Relaxed point defects in Zn4Ta2O9 (P-3c1)

Each is one defect in a periodic cell, named by the atoms that it adds and removes. Nearby atoms may have rearranged, and its site needn't be the most stable one. Unless it was free, the lattice is the bulk crystal's, which may come from another functional.

Te in place of one Ta atom (O72Ta15TeZn32, atomic moments summing to 0.9 μB), relaxed in r2SCAN:
120
Lattice="10.3434 0 0 5.1717 8.9576 0 0 0 14.153" pbc="T T T"
Zn 5.173 2.985 0.232
Zn 10.349 2.991 0.233
Zn 7.761 7.457 0.232
Zn 12.923 7.466 0.234
O 3.459 0.093 1.184
O 8.514 0.129 1.215
O 6.094 1.434 1.193
O 1.026 1.52 1.215
O 8.535 2.949 1.185
O 3.367 2.965 1.192
O 6.055 4.558 1.194
O 11.219 4.594 1.186
O 3.523 5.916 1.184
O 8.712 5.903 1.185
O 5.977 7.307 1.212
O 11.1 7.42 1.183
Ta 7.769 4.475 1.995
Ta 12.928 4.49 1.995
Ta 10.335 8.949 1.995
Te 5.173 8.956 2.004
Zn 2.596 1.524 2.765
Zn 7.727 1.486 2.764
Zn 5.195 5.946 2.766
Zn 10.344 5.971 2.8
O 1.489 0.012 3.535
O 4.422 1.283 3.54
O 9.587 1.282 3.537
O 7.024 3.188 3.541
O 12.193 3.212 3.548
O 4.07 4.485 3.54
O 9.243 4.474 3.539
O 7.03 5.751 3.55
O 12.19 5.768 3.539
O 4.442 7.66 3.536
O 9.599 7.673 3.538
O 11.809 8.951 3.548
Zn 5.173 2.985 4.266
Zn 10.348 2.989 4.274
Zn 7.76 7.459 4.274
Zn 12.925 7.466 4.274
Ta 0 0 5.101
Ta 5.168 0.003 5.081
Ta 2.592 4.481 5.082
Ta 7.758 4.472 5.082
O 5.936 1.535 5.889
O 11.114 1.532 5.888
O 3.532 3.049 5.89
O 8.712 3.037 5.881
O 6.048 4.373 5.891
O 11.221 4.377 5.888
O 8.524 6.01 5.888
O 13.7 6.025 5.88
O 6.113 7.523 5.887
O 11.286 7.528 5.887
O 8.619 8.851 5.878
O 13.803 8.858 5.889
Zn 2.591 1.492 6.847
Zn 7.756 1.496 6.848
Zn 5.171 5.967 6.848
Zn 10.344 5.971 6.837
Zn 5.172 2.986 7.308
Zn 10.344 2.987 7.314
Zn 7.76 7.463 7.312
Zn 12.929 7.463 7.314
O 1.712 0.099 8.265
O 6.887 0.101 8.267
O 4.226 1.431 8.262
O 9.403 1.431 8.266
O 1.819 2.941 8.269
O 6.993 2.941 8.264
O 4.3 4.582 8.263
O 9.472 4.581 8.266
O 6.813 5.912 8.268
O 11.985 5.911 8.265
O 4.405 7.424 8.266
O 9.577 7.421 8.265
Ta 5.172 -0.001 9.069
Ta 2.587 4.478 9.069
Ta 7.758 4.477 9.069
Ta 5.173 8.957 9.072
Zn 2.586 1.494 9.882
Zn 7.756 1.491 9.882
Zn 5.174 5.971 9.882
Zn 10.344 5.971 9.877
O 3.69 -0.001 10.61
O 8.865 0.001 10.616
O 0.74 1.28 10.616
O 5.907 1.281 10.61
O 3.329 3.199 10.611
O 8.501 3.192 10.611
O 6.282 4.475 10.61
O 11.454 4.481 10.611
O 3.327 5.763 10.611
O 8.498 5.756 10.612
O 5.912 7.674 10.616
O 11.081 7.676 10.611
Zn 7.758 7.461 11.35
Zn 5.172 2.985 11.354
Zn 10.347 2.987 11.35
Zn 12.927 7.466 11.35
Ta 0.001 -0.001 12.16
Ta 5.166 -0.001 12.156
Ta 2.591 4.484 12.156
Ta 7.762 4.472 12.156
O 11.989 3.05 12.95
O 12.052 8.855 12.949
O 4.396 1.536 12.957
O 9.587 1.53 12.976
O 6.817 3.036 12.957
O 4.307 4.382 12.957
O 9.477 4.372 12.956
O 6.992 6.006 12.951
O 12.162 6.018 12.956
O 9.394 7.521 12.955
O 14.569 7.536 12.976
O 6.878 8.847 12.974
Zn 2.585 1.493 13.912
Zn 7.758 1.49 13.912
Zn 5.174 5.972 13.913
Zn 10.344 5.971 13.917

Te in place of one Ta atom (O162Ta35TeZn72, charge -1), relaxed in r2SCAN:
270
Lattice="-15.5151 0 0 -7.7575 -13.4365 0 -7.7575 4.4788 14.153" pbc="T T T"
Zn -18.085 -10.441 0.222
Zn -12.946 -10.441 0.222
Zn -7.732 -10.434 0.241
Zn -15.516 -5.989 0.222
Zn -10.333 -5.986 0.234
Zn -5.167 -5.955 0.235
Zn -12.923 -1.523 0.239
Zn -7.775 -1.496 0.234
Zn -2.614 -1.48 0.242
O -17.165 -12.006 1.191
O -12.063 -11.979 1.191
O -22.173 -11.849 1.169
O -14.765 -10.493 1.185
O -9.555 -10.473 1.183
O -19.859 -10.438 1.191
O -12.051 -8.862 1.191
O -17.222 -8.839 1.186
O -6.864 -8.816 1.193
O -19.731 -7.497 1.199
O -14.562 -7.538 1.186
O -9.391 -7.525 1.201
O -17.331 -6.004 1.191
O -12.144 -6.037 1.199
O -6.98 -6.002 1.195
O -14.626 -4.453 1.191
O -9.466 -4.392 1.195
O -4.303 -4.369 1.2
O -11.959 -3.085 1.192
O -17.181 -3.038 1.185
O -6.829 -3.044 1.194
O -14.683 -1.742 1.171
O -9.58 -1.541 1.2
O -4.451 -1.537 1.192
O -12.049 0.076 1.182
O -6.915 0.098 1.199
O -1.931 0.157 1.17
Te -15.513 -0.001 1.914
Ta -15.516 -8.958 1.994
Ta -10.336 -8.964 1.997
Ta -20.667 -8.941 1.998
Ta -18.1 -4.469 1.997
Ta -12.925 -4.504 1.998
Ta -7.759 -4.479 2.004
Ta -10.352 -0.004 1.997
Ta -5.196 0.009 1.998
Zn -10.344 -11.976 2.77
Zn -20.712 -11.926 2.773
Zn -15.535 -11.941 2.808
Zn -12.923 -7.482 2.808
Zn -7.742 -7.47 2.813
Zn -18.09 -7.449 2.808
Zn -15.488 -2.972 2.774
Zn -10.356 -2.997 2.812
Zn -5.178 -2.97 2.81
O -18.859 -12.158 3.534
O -13.695 -12.157 3.55
O -11.072 -10.255 3.534
O -21.413 -10.206 3.546
O -16.267 -10.233 3.537
O -14.036 -8.97 3.537
O -8.86 -8.954 3.548
O -21.411 -7.652 3.549
O -16.245 -7.67 3.537
O -11.083 -7.687 3.543
O -18.834 -5.754 3.542
O -13.656 -5.781 3.55
O -8.488 -5.767 3.547
O -16.616 -4.462 3.535
O -11.438 -4.504 3.549
O -6.279 -4.467 3.548
O -18.848 -3.196 3.547
O -13.648 -3.226 3.545
O -8.509 -3.204 3.547
O -11.085 -1.287 3.547
O -5.941 -1.28 3.549
O -8.873 0.003 3.543
O -3.729 -0.005 3.546
O -24.059 -12.123 3.625
O -19.197 -8.936 3.551
O -16.26 -1.337 3.624
O -13.99 0.024 3.618
Zn -18.115 -10.453 4.26
Zn -12.921 -10.462 4.258
Zn -23.258 -10.448 4.272
Zn -20.676 -5.953 4.278
Zn -15.511 -5.959 4.259
Zn -10.334 -5.992 4.278
Zn -18.113 -1.482 4.269
Zn -12.938 -1.506 4.271
Zn -7.78 -1.493 4.278
Ta -15.516 -8.958 5.081
Ta -10.341 -8.971 5.082
Ta -20.687 -8.945 5.087
Ta -18.093 -4.47 5.082
Ta -12.919 -4.487 5.086
Ta -7.759 -4.479 5.089
Ta -15.519 0.001 5.078
Ta -10.357 0.002 5.082
Ta -5.185 -0.007 5.086
O -24.926 -10.386 5.915
O -19.744 -10.383 5.886
O -14.579 -10.393 5.884
O -22.4 -9.051 5.89
O -17.227 -9.053 5.886
O -12.061 -9.068 5.878
O -19.912 -7.413 5.896
O -14.743 -7.428 5.885
O -9.578 -7.43 5.888
O -22.331 -5.91 5.895
O -17.15 -5.911 5.879
O -11.981 -5.924 5.894
O -19.809 -4.579 5.889
O -14.636 -4.583 5.886
O -9.47 -4.581 5.896
O -17.334 -2.956 5.914
O -12.155 -2.95 5.889
O -6.992 -2.947 5.896
O -19.752 -1.437 5.889
O -14.564 -1.427 5.917
O -9.405 -1.429 5.887
O -17.229 -0.11 5.921
O -12.049 -0.095 5.912
O -6.899 -0.101 5.895
O -14.756 1.537 5.92
O -9.581 1.54 5.878
O -4.412 1.529 5.886
Zn -18.093 -7.458 6.849
Zn -12.929 -7.477 6.847
Zn -15.506 -2.977 6.843
Zn -18.102 1.48 6.845
Zn -12.944 1.497 6.845
Zn -7.77 1.496 6.847
Zn -23.278 -7.467 6.853
Zn -20.685 -2.989 6.853
Zn -10.345 -2.983 6.853
Zn -23.279 -10.462 7.303
Zn -12.933 -10.458 7.293
Zn -18.107 -10.447 7.294
Zn -20.682 -5.973 7.304
Zn -15.51 -5.97 7.294
Zn -10.35 -5.977 7.304
Zn -18.092 -1.492 7.302
Zn -12.939 -1.485 7.301
Zn -7.762 -1.487 7.304
O -26.636 -10.498 8.268
O -21.462 -10.487 8.267
O -16.29 -10.489 8.262
O -24.151 -8.862 8.273
O -18.976 -8.853 8.264
O -13.803 -8.864 8.261
O -21.637 -7.521 8.268
O -16.455 -7.522 8.263
O -11.29 -7.532 8.272
O -24.048 -6.014 8.272
O -18.865 -6.011 8.272
O -13.695 -6.015 8.263
O -21.559 -4.382 8.271
O -16.381 -4.381 8.267
O -11.212 -4.376 8.267
O -19.04 -3.048 8.274
O -13.868 -3.045 8.267
O -8.702 -3.042 8.272
O -21.459 -1.54 8.267
O -16.282 -1.541 8.289
O -11.116 -1.528 8.273
O -18.978 0.094 8.267
O -13.8 0.107 8.289
O -8.638 0.105 8.271
O -16.469 1.432 8.291
O -11.291 1.441 8.268
O -6.121 1.429 8.264
Ta -25.864 -8.969 9.074
Ta -20.688 -8.955 9.067
Ta -15.516 -8.958 9.067
Ta -23.275 -4.479 9.071
Ta -18.09 -4.478 9.074
Ta -12.928 -4.481 9.067
Ta -20.691 -0.003 9.067
Ta -15.516 -0.001 9.081
Ta -10.352 0.009 9.074
Zn -23.285 -7.466 9.88
Zn -18.105 -7.462 9.886
Zn -12.925 -7.465 9.885
Zn -20.682 -2.996 9.88
Zn -15.507 -2.981 9.881
Zn -10.34 -2.975 9.88
Zn -18.102 1.481 9.881
Zn -12.94 1.497 9.882
Zn -7.761 1.488 9.885
O -27.347 -8.969 10.619
O -22.18 -8.959 10.607
O -16.996 -8.954 10.607
O -25.128 -7.682 10.618
O -19.959 -7.673 10.606
O -14.771 -7.678 10.606
O -22.539 -5.761 10.614
O -17.348 -5.763 10.619
O -12.182 -5.753 10.606
O -24.752 -4.475 10.614
O -19.573 -4.484 10.618
O -14.401 -4.47 10.607
O -22.532 -3.201 10.614
O -17.353 -3.204 10.619
O -12.186 -3.186 10.607
O -19.941 -1.292 10.607
O -14.772 -1.278 10.627
O -9.605 -1.272 10.618
O -22.165 -0.011 10.606
O -16.995 -0.006 10.627
O -11.823 0.011 10.619
O -19.945 1.269 10.607
O -14.782 1.283 10.627
O -9.61 1.294 10.619
O -17.372 3.192 10.618
O -12.203 3.2 10.608
O -7.022 3.193 10.606
Zn -25.859 -5.972 11.344
Zn -20.688 -5.971 11.344
Zn -23.275 -1.493 11.345
Zn -15.494 -5.971 11.357
Zn -18.095 -1.505 11.352
Zn -12.925 -1.481 11.352
Zn -20.696 2.966 11.357
Zn -15.529 2.985 11.352
Zn -10.357 3.003 11.358
Ta -25.874 -8.964 12.161
Ta -20.715 -8.957 12.151
Ta -15.515 -8.958 12.154
Ta -23.274 -4.479 12.157
Ta -18.088 -4.49 12.162
Ta -12.915 -4.456 12.151
Ta -20.675 -0.024 12.151
Ta -15.516 -0.001 12.168
Ta -10.341 0.017 12.162
O -18.997 -9.061 12.924
O -13.861 -5.892 12.926
O -21.444 1.514 12.927
O -29.324 -9.077 12.963
O -24.159 -9.061 12.962
O -26.638 -7.424 12.96
O -21.476 -7.418 12.951
O -16.264 -7.422 12.965
O -24.219 -5.912 12.96
O -19.039 -5.923 12.96
O -26.717 -4.566 12.951
O -21.559 -4.582 12.959
O -16.377 -4.576 12.967
O -18.862 -2.957 12.964
O -24.042 -2.943 12.96
O -13.686 -2.928 12.963
O -21.627 -1.453 12.951
O -16.451 -1.441 12.97
O -11.283 -1.42 12.962
O -24.14 -0.091 12.961
O -18.966 -0.122 12.962
O -13.802 -0.09 12.969
O -16.295 1.529 12.97
O -11.121 1.541 12.968
O -19.046 3.033 12.967
O -13.895 3.047 12.962
O -8.711 3.062 12.967
Zn -28.445 -7.454 13.913
Zn -23.283 -7.472 13.931
Zn -18.109 -7.473 13.914
Zn -25.861 -2.973 13.931
Zn -20.677 -2.991 13.932
Zn -15.502 -2.983 13.938
Zn -23.261 1.491 13.916
Zn -18.104 1.477 13.936
Zn -12.94 1.503 13.936

Mo in place of one Ta atom (MoO72Ta15Zn32, charge +1), loosely relaxed in r2SCAN:
120
Lattice="10.3434 0 0 5.1717 8.9576 0 0 0 14.153" pbc="T T T"
Zn 5.172 2.985 0.247
Zn 10.308 3.018 0.187
Zn 12.92 7.414 0.185
Zn 7.807 7.479 0.185
O 8.72 0.036 1.229
O 3.461 0.118 1.188
O 0.844 1.388 1.232
O 6.155 1.425 1.191
O 3.331 2.915 1.192
O 8.511 2.937 1.19
O 6.032 4.617 1.194
O 11.209 4.571 1.181
O 3.544 5.901 1.188
O 8.697 5.922 1.179
O 11.126 7.423 1.178
O 5.955 7.534 1.227
Ta 7.758 4.49 1.987
Ta 12.92 4.47 1.986
Mo 5.172 8.957 1.984
Ta 10.354 8.953 1.985
Zn 10.345 5.971 2.81
Zn 2.628 1.498 2.863
Zn 7.732 1.527 2.86
Zn 5.156 5.928 2.87
O 1.467 0.019 3.518
O 4.464 1.282 3.532
O 9.592 1.263 3.516
O 7.002 3.228 3.533
O 12.176 3.191 3.53
O 4.048 4.446 3.533
O 9.229 4.478 3.524
O 7.02 5.777 3.528
O 12.196 5.755 3.524
O 4.458 7.675 3.514
O 9.609 7.683 3.524
O 11.835 8.947 3.527
Zn 5.172 2.984 4.312
Zn 10.336 2.981 4.277
Zn 7.758 7.473 4.277
Zn 12.939 7.463 4.277
Ta 10.341 0.001 5.082
Ta 7.76 4.487 5.085
Ta 12.919 4.474 5.086
Ta 10.353 8.951 5.084
O 5.944 1.533 5.88
O 11.11 1.537 5.877
O 3.526 3.043 5.881
O 8.704 3.044 5.868
O 6.045 4.382 5.88
O 11.208 4.376 5.883
O 8.528 6.021 5.882
O 13.698 6.015 5.866
O 6.118 7.525 5.877
O 11.293 7.518 5.882
O 8.627 8.855 5.864
O 13.801 8.852 5.873
Zn 2.587 1.49 6.845
Zn 7.76 1.493 6.844
Zn 5.17 5.972 6.845
Zn 10.343 5.971 6.847
Zn 5.172 2.986 7.314
Zn 10.344 2.986 7.314
Zn 7.759 7.464 7.313
Zn 12.93 7.464 7.311
O 1.714 0.1 8.275
O 6.888 0.103 8.266
O 4.23 1.431 8.258
O 9.4 1.432 8.275
O 1.819 2.938 8.268
O 6.991 2.944 8.261
O 4.298 4.58 8.26
O 9.469 4.58 8.268
O 6.81 5.912 8.267
O 11.987 5.908 8.266
O 4.404 7.423 8.277
O 9.578 7.423 8.266
Ta 0.002 -0.001 9.081
Ta 5.172 0.003 9.063
Ta 2.589 4.475 9.064
Ta 7.754 4.478 9.066
Zn 2.584 1.489 9.875
Zn 7.762 1.492 9.875
Zn 5.172 5.974 9.876
Zn 10.344 5.972 9.874
O 3.704 0.009 10.616
O 8.868 0.001 10.638
O 0.738 1.278 10.637
O 5.92 1.278 10.615
O 3.321 3.19 10.616
O 8.486 3.199 10.618
O 6.278 4.486 10.618
O 11.449 4.474 10.613
O 3.329 5.745 10.618
O 8.495 5.765 10.614
O 5.911 7.676 10.638
O 11.091 7.675 10.612
Zn 5.172 2.984 11.34
Zn 10.329 2.987 11.315
Zn 7.767 7.478 11.315
Zn 12.938 7.45 11.314
Ta 2.57 4.452 12.149
Ta 7.746 4.506 12.149
Ta 10.373 8.955 12.147
Ta 0.003 0 12.178
O 9.464 4.381 12.948
O 12.16 6.001 12.948
O 9.411 7.527 12.947
O 4.441 1.529 12.96
O 9.557 1.518 13.002
O 11.976 3.027 12.987
O 6.799 3.079 12.963
O 4.279 4.346 12.962
O 6.981 6.03 12.987
O 14.595 7.515 13.002
O 6.884 8.877 13
O 12.079 8.853 12.984
Zn 2.643 1.498 13.891
Zn 7.726 1.536 13.891
Zn 5.151 5.92 13.894
Zn 10.344 5.971 13.907

Mo in place of one Ta atom (MoO72Ta15Zn32, charge -1, atomic moments summing to 1.9 μB), loosely relaxed in r2SCAN:
120
Lattice="10.3434 0 0 5.1717 8.9576 0 0 0 14.153" pbc="T T T"
Zn 5.173 2.991 0.21
Zn 10.349 2.971 0.25
Zn 7.718 7.46 0.28
Zn 12.959 7.52 0.308
O 3.451 0.093 1.186
O 8.538 0.174 1.171
O 6.063 1.442 1.176
O 0.972 1.484 1.214
O 3.363 2.96 1.176
O 8.534 2.978 1.168
O 6.043 4.56 1.187
O 11.214 4.587 1.193
O 3.508 5.911 1.195
O 8.699 5.915 1.204
O 5.905 7.364 1.185
O 11.094 7.421 1.189
Mo 0.047 0.016 2.036
Ta 5.163 0.004 1.993
Ta 2.583 4.473 1.995
Ta 7.748 4.473 1.994
Zn 7.801 1.431 2.712
Zn 2.553 1.481 2.773
Zn 5.17 6.02 2.766
Zn 10.343 5.97 2.8
O 6.629 0.004 3.536
O 4.412 1.281 3.539
O 1.856 3.204 3.541
O 7.043 3.16 3.526
O 4.073 4.493 3.534
O 9.242 4.475 3.542
O 7.006 5.737 3.545
O 12.187 5.762 3.545
O 9.607 7.669 3.545
O 9.609 1.28 3.554
O 14.754 7.68 3.563
O 6.711 8.942 3.589
Zn 5.181 2.984 4.219
Zn 10.351 2.978 4.267
Zn 7.768 7.437 4.266
Zn 12.921 7.476 4.253
Ta 5.169 0.004 5.079
Ta 2.596 4.48 5.08
Ta 7.757 4.458 5.074
Ta 5.184 8.948 5.059
O 5.942 1.535 5.885
O 11.11 1.537 5.886
O 3.531 3.042 5.882
O 8.704 3.04 5.894
O 6.045 4.366 5.88
O 11.225 4.38 5.886
O 8.525 5.997 5.878
O 13.7 6.008 5.898
O 6.119 7.517 5.899
O 11.29 7.525 5.878
O 8.642 8.852 5.907
O 13.816 8.855 5.898
Zn 2.583 1.491 6.833
Zn 7.763 1.485 6.834
Zn 5.176 5.969 6.837
Zn 10.345 5.971 6.834
Zn 5.173 2.98 7.291
Zn 10.347 2.98 7.297
Zn 7.755 7.464 7.299
Zn 12.939 7.465 7.294
O 1.714 0.102 8.268
O 6.886 0.097 8.261
O 4.23 1.431 8.269
O 9.4 1.432 8.273
O 1.82 2.944 8.266
O 6.99 2.941 8.267
O 4.302 4.575 8.265
O 9.475 4.576 8.264
O 6.816 5.908 8.265
O 11.989 5.913 8.265
O 4.408 7.415 8.28
O 9.576 7.416 8.26
Ta 2.589 4.479 9.071
Ta 7.761 4.475 9.07
Ta 5.173 8.957 9.076
Ta 10.346 8.951 9.067
Zn 2.588 1.492 9.875
Zn 7.758 1.491 9.88
Zn 5.171 5.972 9.881
Zn 10.344 5.971 9.881
O 8.868 0.002 10.614
O 0.746 1.278 10.612
O 5.906 1.28 10.605
O 3.328 3.198 10.611
O 8.5 3.197 10.611
O 6.28 4.478 10.613
O 11.452 4.478 10.614
O 8.497 5.758 10.612
O 13.665 5.764 10.614
O 5.917 7.674 10.621
O 11.085 7.674 10.61
O 8.862 8.95 10.606
Zn 5.171 2.984 11.349
Zn 10.346 2.984 11.365
Zn 7.76 7.459 11.377
Zn 12.929 7.471 11.391
Ta 0.007 0.002 12.166
Ta 7.762 4.473 12.163
Ta 12.933 4.49 12.163
Ta 10.331 8.956 12.156
O 4.391 1.541 12.946
O 9.598 1.56 12.932
O 14.554 7.534 12.945
O 12.043 8.854 12.936
O 6.828 3.028 12.955
O 12 3.05 12.958
O 4.311 4.393 12.956
O 9.478 4.388 12.954
O 6.992 6.005 12.961
O 12.161 6.013 12.969
O 9.391 7.523 12.959
O 6.889 8.849 12.973
Zn 2.582 1.491 13.935
Zn 7.785 1.469 13.93
Zn 5.162 5.999 13.937
Zn 10.345 5.979 13.933

Mo in place of one Ta atom (MoO72Ta15Zn32, charge -3, atomic moments summing to 1.9 μB), loosely relaxed in r2SCAN:
120
Lattice="10.3434 0 0 5.1717 8.9576 0 0 0 14.153" pbc="T T T"
Zn 5.172 2.986 0.186
Zn 10.387 2.9 0.353
Zn 7.664 7.469 0.358
Zn 12.982 7.543 0.355
O 3.493 0.066 1.159
O 8.509 0.186 1.226
O 6.053 1.444 1.165
O 1.079 1.493 1.223
O 3.396 2.994 1.163
O 8.539 2.991 1.153
O 6.068 4.521 1.165
O 11.212 4.592 1.19
O 3.485 5.9 1.159
O 8.716 5.909 1.195
O 5.926 7.277 1.223
O 11.104 7.413 1.191
Ta 2.585 4.477 1.997
Ta 7.757 4.477 1.999
Ta 10.346 8.956 1.998
Mo 0 0 2.248
Zn 7.783 1.443 2.715
Zn 2.534 1.495 2.714
Zn 5.201 6.019 2.713
Zn 10.342 5.971 2.803
O 6.614 0.016 3.541
O 4.404 1.288 3.528
O 1.882 3.221 3.539
O 7.03 3.168 3.528
O 4.084 4.502 3.528
O 7.022 5.72 3.541
O 9.516 1.457 3.615
O 9.245 4.484 3.557
O 12.177 5.764 3.556
O 14.668 7.514 3.614
O 9.607 7.666 3.557
O 6.845 8.949 3.614
Zn 5.173 2.987 4.204
Zn 10.396 3.024 4.325
Zn 7.765 7.404 4.322
Zn 12.87 7.487 4.322
Ta -0.001 0 4.857
Ta 5.158 0.019 5.074
Ta 2.61 4.484 5.073
Ta 7.751 4.457 5.073
O 11.087 1.596 5.85
O 6.182 7.515 5.846
O 13.761 8.806 5.848
O 5.943 1.545 5.885
O 3.537 3.038 5.883
O 8.663 3.066 5.949
O 6.035 4.376 5.882
O 11.235 4.404 5.888
O 8.54 5.983 5.892
O 13.699 5.971 5.945
O 11.255 7.528 5.89
O 8.665 8.879 5.943
Zn 7.794 1.431 6.767
Zn 2.515 1.492 6.763
Zn 5.207 6.034 6.763
Zn 10.344 5.971 6.853
Zn 10.348 2.943 7.269
Zn 5.173 2.986 7.283
Zn 7.72 7.481 7.267
Zn 12.964 7.489 7.267
O 1.715 0.124 8.274
O 6.873 0.095 8.267
O 4.231 1.44 8.28
O 9.38 1.42 8.276
O 6.984 2.94 8.279
O 1.822 2.958 8.265
O 4.307 4.574 8.28
O 9.49 4.561 8.269
O 6.826 5.902 8.267
O 11.993 5.935 8.267
O 4.426 7.41 8.271
O 9.553 7.416 8.267
Ta 7.77 4.469 9.064
Ta 12.932 4.492 9.064
Ta 5.173 8.955 9.066
Ta 10.331 8.951 9.064
Zn 2.587 1.497 9.849
Zn 7.753 1.49 9.851
Zn 5.177 5.966 9.85
Zn 10.344 5.971 9.885
O 8.864 0 10.611
O 0.742 1.281 10.611
O 5.905 1.281 10.604
O 3.33 3.2 10.603
O 8.511 3.188 10.606
O 6.284 4.472 10.603
O 11.454 4.481 10.606
O 8.497 5.757 10.608
O 13.67 5.772 10.605
O 5.913 7.671 10.609
O 11.083 7.675 10.607
O 8.855 8.951 10.605
Zn 5.173 2.986 11.336
Zn 10.356 2.988 11.404
Zn 7.756 7.453 11.408
Zn 12.922 7.471 11.406
Ta 0.001 -0.001 12.166
Ta 5.151 0.001 12.155
Ta 2.6 4.496 12.155
Ta 7.768 4.457 12.155
O 4.363 1.537 12.941
O 9.606 1.552 12.946
O 6.829 3.007 12.939
O 12.003 3.06 12.933
O 4.325 4.408 12.939
O 9.48 4.382 12.943
O 6.996 5.988 12.935
O 12.152 6.015 12.944
O 9.403 7.513 12.943
O 14.538 7.539 12.943
O 6.889 8.816 12.943
O 12.035 8.862 12.935
Zn 10.344 5.971 13.934
Zn 2.539 1.469 13.958
Zn 7.799 1.46 13.959
Zn 5.179 6.024 13.958

Mo in place of one Ta atom (MoO72Ta15Zn32, charge -2, atomic moments summing to 2.8 μB), loosely relaxed in r2SCAN:
120
Lattice="10.3434 0 0 5.1717 8.9576 0 0 0 14.153" pbc="T T T"
Zn 5.173 2.985 0.188
Zn 10.379 2.93 0.318
Zn 7.693 7.462 0.321
Zn 12.961 7.522 0.321
O 3.477 0.07 1.181
O 8.496 0.181 1.179
O 6.053 1.446 1.169
O 1.081 1.51 1.182
O 3.398 2.993 1.167
O 8.544 2.975 1.177
O 6.067 4.519 1.166
O 11.22 4.597 1.195
O 3.495 5.912 1.183
O 8.716 5.902 1.199
O 5.939 7.266 1.179
O 11.098 7.419 1.192
Ta 5.173 0.006 1.997
Ta 2.592 4.474 1.998
Ta 7.753 4.473 1.997
Mo 0 0 2.088
Zn 7.812 1.435 2.715
Zn 2.51 1.471 2.72
Zn 5.191 6.049 2.716
Zn 10.343 5.97 2.796
O 6.624 0.02 3.545
O 4.389 1.283 3.536
O 1.879 3.209 3.545
O 7.041 3.159 3.534
O 4.086 4.516 3.536
O 7.012 5.726 3.545
O 9.586 1.349 3.609
O 9.245 4.48 3.555
O 12.18 5.764 3.556
O 14.721 7.629 3.61
O 9.606 7.667 3.553
O 6.716 8.935 3.61
Zn 5.173 2.987 4.185
Zn 10.376 3.003 4.276
Zn 7.761 7.426 4.27
Zn 12.892 7.478 4.275
Ta 15.513 8.956 5.021
Ta 5.156 0.015 5.074
Ta 2.607 4.485 5.075
Ta 7.754 4.457 5.073
O 5.939 1.538 5.89
O 11.101 1.537 5.905
O 3.532 3.044 5.888
O 8.689 3.055 5.924
O 6.042 4.374 5.887
O 11.229 4.383 5.88
O 8.524 6.001 5.877
O 13.695 5.998 5.924
O 6.12 7.531 5.907
O 11.278 7.532 5.877
O 13.806 8.848 5.911
O 8.644 8.862 5.921
Zn 2.569 1.494 6.825
Zn 7.764 1.48 6.827
Zn 5.181 5.983 6.826
Zn 10.344 5.972 6.829
Zn 5.172 2.984 7.282
Zn 10.344 2.973 7.292
Zn 7.746 7.471 7.289
Zn 12.943 7.471 7.293
O 1.718 0.107 8.279
O 6.881 0.097 8.265
O 4.23 1.436 8.274
O 9.394 1.432 8.282
O 1.818 2.949 8.265
O 6.987 2.942 8.272
O 4.302 4.575 8.271
O 9.478 4.576 8.259
O 6.82 5.908 8.263
O 11.986 5.919 8.262
O 4.41 7.413 8.284
O 9.571 7.419 8.256
Ta 0.002 -0.001 9.078
Ta 7.764 4.477 9.067
Ta 12.93 4.484 9.068
Ta 10.339 8.951 9.068
Zn 2.587 1.493 9.873
Zn 7.758 1.492 9.876
Zn 5.172 5.972 9.876
Zn 10.344 5.971 9.88
O 8.866 0.003 10.613
O 0.744 1.28 10.613
O 5.904 1.282 10.601
O 3.332 3.201 10.601
O 8.513 3.195 10.602
O 6.283 4.473 10.601
O 11.452 4.48 10.605
O 8.499 5.757 10.604
O 13.662 5.772 10.602
O 5.912 7.673 10.614
O 11.083 7.675 10.604
O 8.858 8.946 10.602
Zn 5.173 2.986 11.34
Zn 10.358 2.985 11.399
Zn 7.754 7.452 11.401
Zn 12.924 7.476 11.403
Ta 2.598 4.499 12.155
Ta 7.774 4.458 12.155
Ta 5.175 8.957 12.171
Ta 10.319 8.956 12.154
O 4.368 1.537 12.941
O 9.603 1.558 12.936
O 6.83 3.011 12.938
O 12.003 3.064 12.93
O 4.323 4.406 12.939
O 6.999 5.988 12.927
O 14.539 7.534 12.936
O 6.895 8.821 12.939
O 12.034 8.861 12.924
O 9.481 4.38 12.955
O 12.156 6.019 12.954
O 9.399 7.515 12.953
Zn 2.552 1.476 13.941
Zn 7.79 1.469 13.934
Zn 5.178 6.008 13.937
Zn 10.345 5.972 13.935
